Relaxed crystal structures

Nd2RhGe3 (Pmm2), relaxed in r2SCAN:
{"group": "Pmm2", "cell": {"a": 4.182, "b": 4.324, "c": 7.289}, "sites": [["Nd", "1a", 0, 0, 0], ["Nd", "1b", 0, 0.5, 0.4876], ["Rh", "1c", 0.5, 0, 0.3175], ["Ge", "1c", 0.5, 0, 0.6487], ["Ge", "1d", 0.5, 0.5, 0.1664], ["Ge", "1d", 0.5, 0.5, 0.8259]]}

La2AlGe3 (Imm2), relaxed in r2SCAN:
{"group": "Imm2", "cell": {"a": 4.358, "b": 4.547, "c": 14.499}, "sites": [["La", "2a", 0, 0, 0], ["La", "2b", 0, 0.5, 0.2437], ["Al", "2a", 0, 0, 0.4138], ["Ge", "2a", 0, 0, 0.5822], ["Ge", "2b", 0, 0.5, 0.6616], ["Ge", "2b", 0, 0.5, 0.831]]}

La2ZnGe3 (Imm2), relaxed in r2SCAN:
{"group": "Imm2", "cell": {"a": 4.353, "b": 4.47, "c": 14.395}, "sites": [["La", "2a", 0, 0, 0], ["La", "2b", 0, 0.5, 0.2442], ["Zn", "2a", 0, 0, 0.4119], ["Ge", "2a", 0, 0, 0.5792], ["Ge", "2b", 0, 0.5, 0.6628], ["Ge", "2b", 0, 0.5, 0.8332]]}

Ce2RhGe3 (Pmm2), relaxed in r2SCAN:
{"group": "Pmm2", "cell": {"a": 4.148, "b": 4.355, "c": 7.296}, "sites": [["Ce", "1a", 0, 0, 0], ["Ce", "1b", 0, 0.5, 0.4815], ["Rh", "1c", 0.5, 0, 0.3164], ["Ge", "1c", 0.5, 0, 0.6492], ["Ge", "1d", 0.5, 0.5, 0.1612], ["Ge", "1d", 0.5, 0.5, 0.8221]]}

Nd2PtGe3 (Pmm2), relaxed in r2SCAN:
{"group": "Pmm2", "cell": {"a": 4.193, "b": 4.385, "c": 7.25}, "sites": [["Nd", "1a", 0, 0, 0], ["Nd", "1b", 0, 0.5, 0.4973], ["Pt", "1c", 0.5, 0, 0.3251], ["Ge", "1c", 0.5, 0, 0.6604], ["Ge", "1d", 0.5, 0.5, 0.1724], ["Ge", "1d", 0.5, 0.5, 0.8297]]}

LiCa2Ge3 (Pnnm), relaxed in r2SCAN:
{"group": "Pnnm", "cell": {"a": 10.7, "b": 11.352, "c": 4.41}, "sites": [["Li", "4g", 0.1379, 0.2178, 0], ["Ca", "4g", 0.1782, 0.9287, 0], ["Ca", "4g", 0.4472, 0.1478, 0], ["Ge", "4g", 0.1107, 0.4555, 0], ["Ge", "4g", 0.2438, 0.6412, 0], ["Ge", "4g", 0.4715, 0.6043, 0]]}

Y2ZnGe3 (Pnma), relaxed in r2SCAN:
{"group": "Pnma", "cell": {"a": 6.724, "b": 4.18, "c": 17.88}, "sites": [["Y", "4c", 0.1979, 0.25, 0.2001], ["Y", "4c", 0.1805, 0.25, 0.4186], ["Zn", "4c", 0.45, 0.25, 0.5596], ["Ge", "4c", -0.0068, 0.25, 0.6821], ["Ge", "4c", 0.1197, 0.25, 0.814], ["Ge", "4c", 0.2509, 0.25, 0.0351]]}
